Relaxed structures from a DFT study of an adlayer of C6H6 on Mo(110)

They can include metastable forms and reference structures, such as a clean host or a free molecule. Learned potentials proposed many of the starting structures, and made any amorphous part.

A slab (C6H6Mo100), relaxed in rev-vdW-DF2 with the first 50 atoms held:
112
Lattice="13.6343 0 0 -4.5448 12.8545 0 0 0 25" pbc="T T F"
Mo 0 0 6
Mo 2.727 0 6
Mo 5.454 0 6
Mo 8.181 0 6
Mo 10.907 0 6
Mo -0.909 2.571 6
Mo 1.818 2.571 6
Mo 4.545 2.571 6
Mo 7.272 2.571 6
Mo 9.998 2.571 6
Mo -1.818 5.142 6
Mo 0.909 5.142 6
Mo 3.636 5.142 6
Mo 6.363 5.142 6
Mo 9.089 5.142 6
Mo -2.727 7.713 6
Mo 0 7.713 6
Mo 2.727 7.713 6
Mo 5.454 7.713 6
Mo 8.181 7.713 6
Mo -3.636 10.284 6
Mo -0.909 10.284 6
Mo 1.818 10.284 6
Mo 4.545 10.284 6
Mo 7.272 10.284 6
Mo 0.909 1.286 8.226
Mo 3.636 1.286 8.226
Mo 6.363 1.286 8.226
Mo 9.089 1.286 8.226
Mo 11.816 1.286 8.226
Mo 0 3.856 8.226
Mo 2.727 3.856 8.226
Mo 5.454 3.856 8.226
Mo 8.181 3.856 8.226
Mo 10.907 3.856 8.226
Mo -0.909 6.427 8.226
Mo 1.818 6.427 8.226
Mo 4.545 6.427 8.226
Mo 7.272 6.427 8.226
Mo 9.999 6.427 8.226
Mo -1.818 8.998 8.226
Mo 0.909 8.998 8.226
Mo 3.636 8.998 8.226
Mo 6.363 8.998 8.226
Mo 9.089 8.998 8.226
Mo -2.727 11.569 8.226
Mo 0 11.569 8.226
Mo 2.727 11.569 8.226
Mo 5.454 11.569 8.226
Mo 8.181 11.569 8.226
Mo 2.731 -0.001 10.449
Mo 4.547 2.567 10.449
Mo 9.998 2.562 10.443
Mo -1.812 5.138 10.441
Mo 0.008 7.716 10.443
Mo 8.176 7.716 10.444
Mo 8.184 0.001 10.461
Mo 10.917 0.001 10.466
Mo 1.804 2.581 10.465
Mo 7.275 2.575 10.459
Mo 12.71 2.573 10.456
Mo 3.64 5.136 10.455
Mo 6.364 5.144 10.452
Mo 9.101 5.137 10.466
Mo 0.902 5.155 10.456
Mo -2.719 7.704 10.466
Mo 2.729 7.703 10.466
Mo 5.454 7.712 10.457
Mo -0.912 10.279 10.459
Mo 1.818 10.28 10.461
Mo 4.545 10.284 10.461
Mo 7.272 10.284 10.457
Mo 9.997 10.282 10.452
Mo -4.538 12.852 10.455
Mo 0.911 12.853 10.459
Mo 0.934 1.257 12.579
Mo 3.651 1.275 12.6
Mo 6.359 1.279 12.596
Mo 9.084 1.281 12.579
Mo 11.834 1.266 12.586
Mo 2.762 3.843 12.579
Mo 5.456 3.851 12.6
Mo 8.164 3.85 12.58
Mo 1.842 6.417 12.585
Mo 4.559 6.425 12.599
Mo 7.27 6.425 12.597
Mo 9.944 6.466 12.605
Mo -1.818 9.015 12.58
Mo 0.911 9.004 12.579
Mo 3.641 9.001 12.597
Mo 6.363 8.998 12.596
Mo 9.092 9.001 12.597
Mo -2.721 11.569 12.6
Mo 0.004 11.574 12.596
Mo 2.729 11.567 12.607
Mo 5.453 11.563 12.597
Mo 8.187 11.557 12.599
Mo 0.033 3.833 12.733
Mo 10.921 3.856 12.675
Mo -0.904 6.413 12.676
C 11.135 5.621 14.608
C 12.144 3.375 14.872
C -0.164 3.963 14.929
C 10.969 4.192 14.866
C -0.047 5.408 14.874
C -1.205 6.248 14.868
H 10.251 6.248 14.869
H 12.048 2.335 15.206
H 0.903 5.841 15.21
H 10.047 3.821 15.318
H -1.159 7.239 15.323
H 0.642 3.389 15.39

A slab (C6H6Mo100), relaxed in rev-vdW-DF2 with the first 50 atoms held:
112
Lattice="13.6343 0 0 -4.5448 12.8545 0 0 0 25" pbc="T T F"
Mo 0 0 6
Mo 2.727 0 6
Mo 5.454 0 6
Mo 8.181 0 6
Mo 10.907 0 6
Mo -0.909 2.571 6
Mo 1.818 2.571 6
Mo 4.545 2.571 6
Mo 7.272 2.571 6
Mo 9.998 2.571 6
Mo -1.818 5.142 6
Mo 0.909 5.142 6
Mo 3.636 5.142 6
Mo 6.363 5.142 6
Mo 9.089 5.142 6
Mo -2.727 7.713 6
Mo 0 7.713 6
Mo 2.727 7.713 6
Mo 5.454 7.713 6
Mo 8.181 7.713 6
Mo -3.636 10.284 6
Mo -0.909 10.284 6
Mo 1.818 10.284 6
Mo 4.545 10.284 6
Mo 7.272 10.284 6
Mo 0.909 1.286 8.226
Mo 3.636 1.286 8.226
Mo 6.363 1.286 8.226
Mo 9.089 1.286 8.226
Mo 11.816 1.286 8.226
Mo 0 3.856 8.226
Mo 2.727 3.856 8.226
Mo 5.454 3.856 8.226
Mo 8.181 3.856 8.226
Mo 10.907 3.856 8.226
Mo -0.909 6.427 8.226
Mo 1.818 6.427 8.226
Mo 4.545 6.427 8.226
Mo 7.272 6.427 8.226
Mo 9.999 6.427 8.226
Mo -1.818 8.998 8.226
Mo 0.909 8.998 8.226
Mo 3.636 8.998 8.226
Mo 6.363 8.998 8.226
Mo 9.089 8.998 8.226
Mo -2.727 11.569 8.226
Mo 0 11.569 8.226
Mo 2.727 11.569 8.226
Mo 5.454 11.569 8.226
Mo 8.181 11.569 8.226
Mo 1.825 2.574 10.443
Mo 9.994 2.574 10.444
Mo 0.004 7.712 10.45
Mo 1.819 10.28 10.45
Mo 7.271 10.275 10.443
Mo -4.539 12.851 10.442
Mo 2.719 0.014 10.456
Mo 8.182 0.002 10.451
Mo -0.901 2.562 10.466
Mo 4.547 2.561 10.466
Mo 7.271 2.57 10.457
Mo 0.906 5.138 10.459
Mo 3.636 5.138 10.461
Mo 6.363 5.142 10.461
Mo 9.09 5.142 10.457
Mo 11.815 5.14 10.452
Mo -2.72 7.71 10.455
Mo 2.728 7.712 10.459
Mo 5.457 7.713 10.461
Mo 8.19 7.714 10.466
Mo -0.924 10.294 10.465
Mo 4.548 10.288 10.459
Mo 9.983 10.286 10.456
Mo 0.913 12.849 10.455
Mo 6.373 12.85 10.466
Mo 3.66 1.276 12.585
Mo 6.376 1.283 12.599
Mo 9.087 1.282 12.597
Mo 11.761 1.323 12.604
Mo -0.001 3.874 12.58
Mo 2.728 3.862 12.58
Mo 5.459 3.859 12.597
Mo 8.18 3.856 12.597
Mo 10.909 3.859 12.597
Mo -0.903 6.427 12.6
Mo 1.822 6.433 12.596
Mo 4.546 6.425 12.606
Mo 7.271 6.422 12.597
Mo 10.005 6.415 12.599
Mo -1.794 8.97 12.579
Mo 0.923 8.988 12.6
Mo 3.632 8.992 12.596
Mo 6.357 8.993 12.579
Mo 9.107 8.979 12.586
Mo 0.034 11.556 12.579
Mo 2.728 11.564 12.6
Mo 5.436 11.563 12.58
Mo 0.912 1.271 12.677
Mo -2.694 11.546 12.733
Mo 8.193 11.568 12.675
C 12.949 0.479 14.609
C 1.767 0.273 14.878
C 0.607 1.11 14.869
H 12.064 1.105 14.867
C 9.418 11.09 14.873
C -2.891 11.682 14.93
C 8.242 11.904 14.867
H 2.716 0.708 15.212
H 9.326 10.05 15.208
H 0.65 2.103 15.319
H 7.321 11.531 15.321
H -2.083 11.111 15.391

A slab (C6H6Mo100), relaxed in rev-vdW-DF2 with the first 50 atoms held:
112
Lattice="13.6343 0 0 -4.5448 12.8545 0 0 0 25" pbc="T T F"
Mo 0 0 6
Mo 2.727 0 6
Mo 5.454 0 6
Mo 8.181 0 6
Mo 10.907 0 6
Mo -0.909 2.571 6
Mo 1.818 2.571 6
Mo 4.545 2.571 6
Mo 7.272 2.571 6
Mo 9.998 2.571 6
Mo -1.818 5.142 6
Mo 0.909 5.142 6
Mo 3.636 5.142 6
Mo 6.363 5.142 6
Mo 9.089 5.142 6
Mo -2.727 7.713 6
Mo 0 7.713 6
Mo 2.727 7.713 6
Mo 5.454 7.713 6
Mo 8.181 7.713 6
Mo -3.636 10.284 6
Mo -0.909 10.284 6
Mo 1.818 10.284 6
Mo 4.545 10.284 6
Mo 7.272 10.284 6
Mo 0.909 1.286 8.226
Mo 3.636 1.286 8.226
Mo 6.363 1.286 8.226
Mo 9.089 1.286 8.226
Mo 11.816 1.286 8.226
Mo 0 3.856 8.226
Mo 2.727 3.856 8.226
Mo 5.454 3.856 8.226
Mo 8.181 3.856 8.226
Mo 10.907 3.856 8.226
Mo -0.909 6.427 8.226
Mo 1.818 6.427 8.226
Mo 4.545 6.427 8.226
Mo 7.272 6.427 8.226
Mo 9.999 6.427 8.226
Mo -1.818 8.998 8.226
Mo 0.909 8.998 8.226
Mo 3.636 8.998 8.226
Mo 6.363 8.998 8.226
Mo 9.089 8.998 8.226
Mo -2.727 11.569 8.226
Mo 0 11.569 8.226
Mo 2.727 11.569 8.226
Mo 5.454 11.569 8.226
Mo 8.181 11.569 8.226
Mo 8.174 0.003 10.446
Mo 7.279 2.568 10.446
Mo 3.636 5.143 10.449
Mo -2.722 7.707 10.446
Mo -0.005 7.719 10.446
Mo 5.453 7.713 10.443
Mo 7.271 10.283 10.449
Mo 2.727 0 10.459
Mo 10.9 -0.001 10.463
Mo -0.909 2.571 10.459
Mo 1.821 2.575 10.46
Mo 4.552 2.572 10.463
Mo 9.998 2.574 10.455
Mo 0.907 5.149 10.462
Mo 6.351 5.149 10.463
Mo 9.082 5.147 10.451
Mo 11.813 5.142 10.455
Mo 2.737 7.704 10.463
Mo 8.17 7.721 10.463
Mo -3.634 10.276 10.463
Mo -0.906 10.284 10.454
Mo 1.825 10.278 10.451
Mo 4.556 10.277 10.463
Mo 0.909 12.852 10.454
Mo 9.086 12.85 10.46
Mo 0.909 1.285 12.61
Mo 3.628 1.272 12.594
Mo 6.366 1.276 12.601
Mo 9.086 1.294 12.601
Mo 11.825 1.299 12.594
Mo -0.01 3.844 12.594
Mo 2.717 3.843 12.583
Mo 5.462 3.805 12.563
Mo 8.187 3.843 12.583
Mo 10.914 3.851 12.602
Mo -0.918 6.428 12.601
Mo 1.766 6.417 12.563
Mo 7.29 6.415 12.644
Mo 10.013 6.426 12.583
Mo -1.809 8.998 12.602
Mo 0.894 9 12.583
Mo 3.617 9.011 12.644
Mo 9.141 9.007 12.563
Mo -2.717 11.581 12.594
Mo -0.007 11.574 12.602
Mo 2.72 11.583 12.583
Mo 5.446 11.621 12.563
Mo 8.19 11.582 12.583
Mo 4.532 6.41 12.71
Mo 6.375 9.015 12.71
C 6.045 6.403 14.778
C 6.886 7.593 14.779
C 4.02 7.832 14.778
C 4.862 9.023 14.778
C 4.616 6.527 14.927
C 6.29 8.898 14.926
H 6.49 5.468 15.132
H 7.915 7.486 15.133
H 2.991 7.939 15.133
H 4.416 9.957 15.132
H 4.057 5.736 15.425
H 6.849 9.69 15.426

A slab (C6H6Mo100), relaxed in rev-vdW-DF2 with the first 50 atoms held:
112
Lattice="13.6343 0 0 -4.5448 12.8545 0 0 0 25" pbc="T T F"
Mo 0 0 6
Mo 2.727 0 6
Mo 5.454 0 6
Mo 8.181 0 6
Mo 10.907 0 6
Mo -0.909 2.571 6
Mo 1.818 2.571 6
Mo 4.545 2.571 6
Mo 7.272 2.571 6
Mo 9.998 2.571 6
Mo -1.818 5.142 6
Mo 0.909 5.142 6
Mo 3.636 5.142 6
Mo 6.363 5.142 6
Mo 9.089 5.142 6
Mo -2.727 7.713 6
Mo 0 7.713 6
Mo 2.727 7.713 6
Mo 5.454 7.713 6
Mo 8.181 7.713 6
Mo -3.636 10.284 6
Mo -0.909 10.284 6
Mo 1.818 10.284 6
Mo 4.545 10.284 6
Mo 7.272 10.284 6
Mo 0.909 1.286 8.226
Mo 3.636 1.286 8.226
Mo 6.363 1.286 8.226
Mo 9.089 1.286 8.226
Mo 11.816 1.286 8.226
Mo 0 3.856 8.226
Mo 2.727 3.856 8.226
Mo 5.454 3.856 8.226
Mo 8.181 3.856 8.226
Mo 10.907 3.856 8.226
Mo -0.909 6.427 8.226
Mo 1.818 6.427 8.226
Mo 4.545 6.427 8.226
Mo 7.272 6.427 8.226
Mo 9.999 6.427 8.226
Mo -1.818 8.998 8.226
Mo 0.909 8.998 8.226
Mo 3.636 8.998 8.226
Mo 6.363 8.998 8.226
Mo 9.089 8.998 8.226
Mo -2.727 11.569 8.226
Mo 0 11.569 8.226
Mo 2.727 11.569 8.226
Mo 5.454 11.569 8.226
Mo 8.181 11.569 8.226
Mo 10.912 0.02 10.431
Mo 9.992 2.589 10.448
Mo 2.734 7.696 10.45
Mo -0.916 10.291 10.45
Mo 1.812 10.263 10.43
Mo -4.539 12.848 10.45
Mo 2.73 0.003 10.45
Mo 8.203 -0.001 10.467
Mo -0.904 2.574 10.458
Mo 1.822 2.57 10.459
Mo 4.553 2.567 10.459
Mo 7.268 2.569 10.464
Mo 0.912 5.144 10.461
Mo 3.642 5.14 10.457
Mo 6.362 5.142 10.46
Mo 9.082 5.144 10.457
Mo 11.814 5.14 10.461
Mo -0.006 7.709 10.459
Mo 5.457 7.715 10.464
Mo 8.172 7.717 10.459
Mo 10.903 7.714 10.459
Mo 4.523 10.286 10.47
Mo 7.248 10.293 10.475
Mo 9.995 10.281 10.45
Mo 0.931 12.847 10.474
Mo 11.867 1.305 12.543
Mo 0.857 8.978 12.541
Mo 0.925 1.287 12.598
Mo 3.636 1.28 12.595
Mo 6.334 1.283 12.628
Mo 9.094 1.308 12.59
Mo 5.46 3.847 12.604
Mo 0.001 3.87 12.603
Mo 2.726 3.851 12.597
Mo 8.176 3.867 12.598
Mo 10.899 3.869 12.588
Mo -0.91 6.413 12.603
Mo 1.826 6.414 12.588
Mo 4.548 6.418 12.599
Mo 7.264 6.437 12.604
Mo 9.998 6.433 12.597
Mo -1.835 8.996 12.598
Mo 3.632 8.979 12.594
Mo 6.39 8.999 12.626
Mo 9.089 9.004 12.595
Mo -2.728 11.569 12.6
Mo -0.029 11.555 12.589
Mo 8.205 11.583 12.589
Mo 2.65 11.523 12.721
Mo 5.525 11.616 12.731
C 9.173 0.028 14.635
C 3.507 10.276 14.643
C 3.159 12.72 14.744
C 4.974 10.441 14.774
H 9.575 1.013 14.943
C 2.639 11.404 14.94
H 3.102 9.294 14.952
C 5.491 11.758 14.955
H 7.125 0.716 15.134
H 5.55 9.595 15.173
H 1.663 11.246 15.399
H 6.464 11.922 15.417

A slab (C6H6Mo100), relaxed in rev-vdW-DF2 with the first 50 atoms held:
112
Lattice="13.6343 0 0 -4.5448 12.8545 0 0 0 25" pbc="T T F"
Mo 0 0 6
Mo 2.727 0 6
Mo 5.454 0 6
Mo 8.181 0 6
Mo 10.907 0 6
Mo -0.909 2.571 6
Mo 1.818 2.571 6
Mo 4.545 2.571 6
Mo 7.272 2.571 6
Mo 9.998 2.571 6
Mo -1.818 5.142 6
Mo 0.909 5.142 6
Mo 3.636 5.142 6
Mo 6.363 5.142 6
Mo 9.089 5.142 6
Mo -2.727 7.713 6
Mo 0 7.713 6
Mo 2.727 7.713 6
Mo 5.454 7.713 6
Mo 8.181 7.713 6
Mo -3.636 10.284 6
Mo -0.909 10.284 6
Mo 1.818 10.284 6
Mo 4.545 10.284 6
Mo 7.272 10.284 6
Mo 0.909 1.286 8.226
Mo 3.636 1.286 8.226
Mo 6.363 1.286 8.226
Mo 9.089 1.286 8.226
Mo 11.816 1.286 8.226
Mo 0 3.856 8.226
Mo 2.727 3.856 8.226
Mo 5.454 3.856 8.226
Mo 8.181 3.856 8.226
Mo 10.907 3.856 8.226
Mo -0.909 6.427 8.226
Mo 1.818 6.427 8.226
Mo 4.545 6.427 8.226
Mo 7.272 6.427 8.226
Mo 9.999 6.427 8.226
Mo -1.818 8.998 8.226
Mo 0.909 8.998 8.226
Mo 3.636 8.998 8.226
Mo 6.363 8.998 8.226
Mo 9.089 8.998 8.226
Mo -2.727 11.569 8.226
Mo 0 11.569 8.226
Mo 2.727 11.569 8.226
Mo 5.454 11.569 8.226
Mo 8.181 11.569 8.226
Mo 2.723 0 10.45
Mo 0.901 5.138 10.442
Mo 6.368 5.138 10.444
Mo 2.722 7.716 10.442
Mo -3.637 10.287 10.45
Mo 4.545 10.292 10.443
Mo -0.001 0.001 10.459
Mo 5.447 0.002 10.455
Mo 10.904 -0.001 10.461
Mo -0.91 2.574 10.461
Mo 1.821 2.574 10.459
Mo 4.546 2.572 10.451
Mo 7.271 2.57 10.457
Mo 9.999 2.571 10.461
Mo 3.628 5.15 10.465
Mo 9.09 5.142 10.457
Mo -1.82 5.151 10.466
Mo 0.007 7.699 10.457
Mo 5.443 7.717 10.466
Mo 8.179 7.711 10.452
Mo 10.903 7.718 10.455
Mo -0.894 10.273 10.466
Mo 1.833 10.281 10.456
Mo 7.269 10.279 10.459
Mo 3.626 12.853 10.467
Mo 0.905 1.279 12.596
Mo 3.631 1.284 12.601
Mo 6.356 1.297 12.599
Mo 9.091 1.291 12.597
Mo 11.814 1.286 12.607
Mo -0.002 3.849 12.579
Mo 2.727 3.837 12.579
Mo 5.452 3.852 12.597
Mo 8.181 3.856 12.597
Mo 10.902 3.853 12.597
Mo -0.933 6.437 12.586
Mo 4.599 6.387 12.603
Mo 7.274 6.429 12.597
Mo 9.985 6.429 12.599
Mo -1.852 9.011 12.579
Mo 6.379 9.003 12.58
Mo 9.088 9.003 12.6
Mo -2.741 11.579 12.6
Mo -0.023 11.596 12.579
Mo 2.71 11.588 12.585
Mo 5.459 11.572 12.58
Mo 8.184 11.575 12.596
Mo 1.813 6.437 12.673
Mo 0.878 9.02 12.735
Mo 3.62 8.996 12.677
C 3.407 7.218 14.608
C 2.116 6.586 14.867
H 4.293 6.592 14.865
C 0.955 7.421 14.874
C 3.57 8.647 14.868
C 1.068 8.868 14.932
C 2.393 9.459 14.88
H 0.006 6.985 15.206
H 2.485 10.498 15.217
H 2.073 5.591 15.314
H 4.491 9.018 15.321
H 0.26 9.437 15.395

A slab (C12H12Mo100), relaxed in rev-vdW-DF2 with the first 50 atoms held:
124
Lattice="13.6343 0 0 -4.5448 12.8545 0 0 0 25" pbc="T T F"
Mo 0 0 6
Mo 2.727 0 6
Mo 5.454 0 6
Mo 8.181 0 6
Mo 10.907 0 6
Mo -0.909 2.571 6
Mo 1.818 2.571 6
Mo 4.545 2.571 6
Mo 7.272 2.571 6
Mo 9.998 2.571 6
Mo -1.818 5.142 6
Mo 0.909 5.142 6
Mo 3.636 5.142 6
Mo 6.363 5.142 6
Mo 9.089 5.142 6
Mo -2.727 7.713 6
Mo 0 7.713 6
Mo 2.727 7.713 6
Mo 5.454 7.713 6
Mo 8.181 7.713 6
Mo -3.636 10.284 6
Mo -0.909 10.284 6
Mo 1.818 10.284 6
Mo 4.545 10.284 6
Mo 7.272 10.284 6
Mo 0.909 1.286 8.226
Mo 3.636 1.286 8.226
Mo 6.363 1.286 8.226
Mo 9.089 1.286 8.226
Mo 11.816 1.286 8.226
Mo 0 3.856 8.226
Mo 2.727 3.856 8.226
Mo 5.454 3.856 8.226
Mo 8.181 3.856 8.226
Mo 10.907 3.856 8.226
Mo -0.909 6.427 8.226
Mo 1.818 6.427 8.226
Mo 4.545 6.427 8.226
Mo 7.272 6.427 8.226
Mo 9.999 6.427 8.226
Mo -1.818 8.998 8.226
Mo 0.909 8.998 8.226
Mo 3.636 8.998 8.226
Mo 6.363 8.998 8.226
Mo 9.089 8.998 8.226
Mo -2.727 11.569 8.226
Mo 0 11.569 8.226
Mo 2.727 11.569 8.226
Mo 5.454 11.569 8.226
Mo 8.181 11.569 8.226
Mo 1.823 2.568 10.441
Mo 7.282 2.563 10.443
Mo 9.999 2.576 10.448
Mo 3.645 5.148 10.44
Mo 9.083 5.146 10.45
Mo 11.809 5.146 10.441
Mo -2.72 7.707 10.446
Mo -0.005 7.717 10.442
Mo 5.458 7.714 10.442
Mo 1.829 10.279 10.444
Mo 9.084 12.839 10.446
Mo 3.629 12.853 10.437
Mo 2.71 0.002 10.458
Mo 5.439 0.008 10.463
Mo 10.901 0.004 10.463
Mo -0.901 2.568 10.466
Mo 4.541 2.586 10.463
Mo 0.919 5.139 10.473
Mo 6.35 5.14 10.474
Mo 2.737 7.697 10.469
Mo 8.174 7.723 10.465
Mo -3.624 10.277 10.474
Mo -0.899 10.282 10.451
Mo 4.556 10.277 10.463
Mo 7.277 10.286 10.452
Mo 6.399 1.264 12.586
Mo 9.085 1.292 12.612
Mo 11.798 1.291 12.579
Mo 5.487 3.794 12.566
Mo 8.203 3.843 12.589
Mo 10.912 3.848 12.609
Mo -0.071 3.883 12.607
Mo -0.916 6.428 12.605
Mo 1.761 6.434 12.563
Mo 7.294 6.409 12.644
Mo 10.017 6.426 12.586
Mo -1.801 8.987 12.609
Mo 0.899 9 12.59
Mo 3.619 9.011 12.646
Mo 9.144 9.003 12.568
Mo 0.017 11.546 12.586
Mo -2.699 11.559 12.587
Mo 2.734 11.574 12.59
Mo 5.439 11.62 12.564
Mo 8.184 11.578 12.574
Mo 0.914 1.284 12.686
Mo 3.664 1.263 12.739
Mo 2.723 3.834 12.662
Mo 4.543 6.418 12.7
Mo 6.378 9.023 12.713
C 1.085 3.002 14.602
C 2.37 3.659 14.85
C 6.086 6.418 14.765
C 6.909 7.621 14.779
C 4.035 7.813 14.773
C 4.86 9.017 14.776
C 2.133 0.78 14.872
C 3.451 1.389 14.932
C 0.945 1.577 14.879
C 3.543 2.838 14.871
H 0.191 3.618 14.858
C 4.653 6.517 14.912
C 6.29 8.913 14.93
H 6.547 5.49 15.118
H 7.94 7.528 15.132
H 3.007 7.906 15.133
H 4.401 9.945 15.128
H 4.485 3.28 15.216
H -2.489 12.591 15.2
H 0.026 1.19 15.322
H 2.374 4.64 15.327
H 4.264 0.833 15.403
H 4.121 5.727 15.443
H 6.836 9.716 15.424

A slab (C12H12Mo100), relaxed in rev-vdW-DF2 with the first 50 atoms held:
124
Lattice="13.6343 0 0 -4.5448 12.8545 0 0 0 25" pbc="T T F"
Mo 0 0 6
Mo 2.727 0 6
Mo 5.454 0 6
Mo 8.181 0 6
Mo 10.907 0 6
Mo -0.909 2.571 6
Mo 1.818 2.571 6
Mo 4.545 2.571 6
Mo 7.272 2.571 6
Mo 9.998 2.571 6
Mo -1.818 5.142 6
Mo 0.909 5.142 6
Mo 3.636 5.142 6
Mo 6.363 5.142 6
Mo 9.089 5.142 6
Mo -2.727 7.713 6
Mo 0 7.713 6
Mo 2.727 7.713 6
Mo 5.454 7.713 6
Mo 8.181 7.713 6
Mo -3.636 10.284 6
Mo -0.909 10.284 6
Mo 1.818 10.284 6
Mo 4.545 10.284 6
Mo 7.272 10.284 6
Mo 0.909 1.286 8.226
Mo 3.636 1.286 8.226
Mo 6.363 1.286 8.226
Mo 9.089 1.286 8.226
Mo 11.816 1.286 8.226
Mo 0 3.856 8.226
Mo 2.727 3.856 8.226
Mo 5.454 3.856 8.226
Mo 8.181 3.856 8.226
Mo 10.907 3.856 8.226
Mo -0.909 6.427 8.226
Mo 1.818 6.427 8.226
Mo 4.545 6.427 8.226
Mo 7.272 6.427 8.226
Mo 9.999 6.427 8.226
Mo -1.818 8.998 8.226
Mo 0.909 8.998 8.226
Mo 3.636 8.998 8.226
Mo 6.363 8.998 8.226
Mo 9.089 8.998 8.226
Mo -2.727 11.569 8.226
Mo 0 11.569 8.226
Mo 2.727 11.569 8.226
Mo 5.454 11.569 8.226
Mo 8.181 11.569 8.226
Mo 0.009 0.006 10.448
Mo 4.549 2.567 10.443
Mo 10.001 2.563 10.448
Mo -1.815 5.141 10.449
Mo 0.904 5.145 10.445
Mo 0.002 7.709 10.449
Mo 5.45 7.7 10.447
Mo 1.825 10.284 10.448
Mo 7.278 10.279 10.442
Mo 5.438 0.002 10.458
Mo 8.161 0.013 10.453
Mo 1.826 2.563 10.47
Mo 7.264 2.584 10.458
Mo 12.722 2.568 10.454
Mo 3.646 5.135 10.47
Mo 6.379 5.148 10.454
Mo 9.097 5.129 10.464
Mo 2.728 7.716 10.454
Mo 8.165 7.709 10.459
Mo 10.894 7.721 10.468
Mo -3.639 10.298 10.459
Mo -0.895 10.28 10.464
Mo 4.558 10.28 10.458
Mo -1.819 12.836 10.453
Mo 6.371 12.842 10.459
Mo 0.892 1.286 12.573
Mo 9.125 1.279 12.583
Mo 11.815 1.297 12.586
Mo 8.211 3.836 12.591
Mo -0.001 3.862 12.602
Mo 2.669 3.896 12.612
Mo 10.926 3.855 12.61
Mo -0.896 6.417 12.607
Mo 1.811 6.425 12.601
Mo 4.536 6.439 12.572
Mo 7.289 6.413 12.58
Mo 10.031 6.398 12.583
Mo -1.781 8.976 12.583
Mo 0.915 8.979 12.61
Mo 3.622 8.993 12.585
Mo 0.028 11.546 12.591
Mo 2.743 11.536 12.583
Mo -2.709 11.555 12.579
Mo 5.412 11.597 12.605
Mo 3.646 1.281 12.678
Mo 6.393 1.262 12.736
Mo 5.461 3.843 12.681
Mo 6.374 8.997 12.673
Mo 9.124 8.971 12.737
Mo 8.183 11.55 12.68
C 3.855 3.055 14.604
C 6.583 10.756 14.615
C 4.859 0.807 14.873
C 6.187 1.393 14.93
C 3.686 1.627 14.867
C 6.306 2.839 14.879
H 2.97 3.685 14.862
C 5.149 3.681 14.87
C 7.586 8.506 14.86
C 8.914 9.09 14.93
C 6.413 9.327 14.865
C 9.035 10.536 14.875
H 5.7 11.385 14.874
C 7.879 11.381 14.871
H 7.257 3.269 15.215
H 7.489 7.463 15.186
H -3.646 10.964 15.208
H 0.217 12.622 15.207
H 2.763 1.262 15.321
H 5.192 4.671 15.327
H 5.489 8.957 15.314
H 7.927 12.372 15.326
H 6.99 0.819 15.397
H 9.717 8.514 15.394

A slab (C12H12Mo100), relaxed in rev-vdW-DF2 with the first 50 atoms held:
124
Lattice="13.6343 0 0 -4.5448 12.8545 0 0 0 25" pbc="T T F"
Mo 0 0 6
Mo 2.727 0 6
Mo 5.454 0 6
Mo 8.181 0 6
Mo 10.907 0 6
Mo -0.909 2.571 6
Mo 1.818 2.571 6
Mo 4.545 2.571 6
Mo 7.272 2.571 6
Mo 9.998 2.571 6
Mo -1.818 5.142 6
Mo 0.909 5.142 6
Mo 3.636 5.142 6
Mo 6.363 5.142 6
Mo 9.089 5.142 6
Mo -2.727 7.713 6
Mo 0 7.713 6
Mo 2.727 7.713 6
Mo 5.454 7.713 6
Mo 8.181 7.713 6
Mo -3.636 10.284 6
Mo -0.909 10.284 6
Mo 1.818 10.284 6
Mo 4.545 10.284 6
Mo 7.272 10.284 6
Mo 0.909 1.286 8.226
Mo 3.636 1.286 8.226
Mo 6.363 1.286 8.226
Mo 9.089 1.286 8.226
Mo 11.816 1.286 8.226
Mo 0 3.856 8.226
Mo 2.727 3.856 8.226
Mo 5.454 3.856 8.226
Mo 8.181 3.856 8.226
Mo 10.907 3.856 8.226
Mo -0.909 6.427 8.226
Mo 1.818 6.427 8.226
Mo 4.545 6.427 8.226
Mo 7.272 6.427 8.226
Mo 9.999 6.427 8.226
Mo -1.818 8.998 8.226
Mo 0.909 8.998 8.226
Mo 3.636 8.998 8.226
Mo 6.363 8.998 8.226
Mo 9.089 8.998 8.226
Mo -2.727 11.569 8.226
Mo 0 11.569 8.226
Mo 2.727 11.569 8.226
Mo 5.454 11.569 8.226
Mo 8.181 11.569 8.226
Mo 10.909 0.007 10.436
Mo 4.543 2.564 10.436
Mo 6.368 5.143 10.441
Mo 2.718 7.715 10.434
Mo 8.189 7.711 10.434
Mo 4.54 10.282 10.441
Mo 2.729 0.007 10.452
Mo 1.818 2.577 10.461
Mo 7.251 2.574 10.454
Mo 9.976 2.581 10.474
Mo 12.723 2.564 10.452
Mo -1.812 5.136 10.459
Mo 0.909 5.147 10.454
Mo 3.645 5.141 10.462
Mo 9.08 5.154 10.457
Mo -0.001 7.723 10.467
Mo 5.454 7.713 10.475
Mo 10.908 7.703 10.467
Mo -0.915 10.29 10.459
Mo 1.828 10.272 10.457
Mo 7.262 10.285 10.462
Mo 9.999 10.278 10.454
Mo 0.932 12.845 10.474
Mo 9.089 12.849 10.461
Mo 3.657 12.851 10.454
Mo 0.909 1.286 12.599
Mo 3.615 1.292 12.584
Mo 6.356 1.291 12.574
Mo 9.096 1.28 12.574
Mo 11.837 1.279 12.584
Mo 2.702 3.847 12.581
Mo 10.948 3.847 12.58
Mo -0.001 3.852 12.615
Mo -0.899 6.424 12.602
Mo 1.813 6.416 12.583
Mo 4.488 6.439 12.583
Mo 10.02 6.418 12.586
Mo -1.828 9.002 12.602
Mo 0.888 9.008 12.586
Mo 6.419 8.986 12.583
Mo 9.095 9.01 12.583
Mo -2.725 11.574 12.615
Mo -0.041 11.579 12.58
Mo 8.206 11.579 12.581
Mo 8.207 3.837 12.74
Mo 5.459 3.859 12.681
Mo 7.274 6.414 12.688
Mo 3.633 9.012 12.688
Mo 2.7 11.589 12.74
Mo 5.448 11.566 12.681
C 5.657 5.587 14.619
C 5.25 9.838 14.619
C 6.675 3.346 14.859
C 8.004 3.935 14.929
C 5.497 4.159 14.876
C 8.115 5.382 14.882
H 4.767 6.2 14.878
C 6.953 6.22 14.875
C 3.955 9.206 14.875
H 6.14 9.225 14.878
C 2.793 10.045 14.882
C 5.411 11.267 14.876
C 2.904 11.491 14.929
C 4.233 12.08 14.859
H 8.875 0.269 15.184
H 6.579 2.302 15.185
H 9.061 5.816 15.224
H 1.847 9.61 15.224
H 4.577 3.78 15.323
H 6.332 11.646 15.323
H 8.807 3.368 15.403
H 7.001 7.193 15.366
H 3.906 8.233 15.367
H 2.101 12.059 15.403
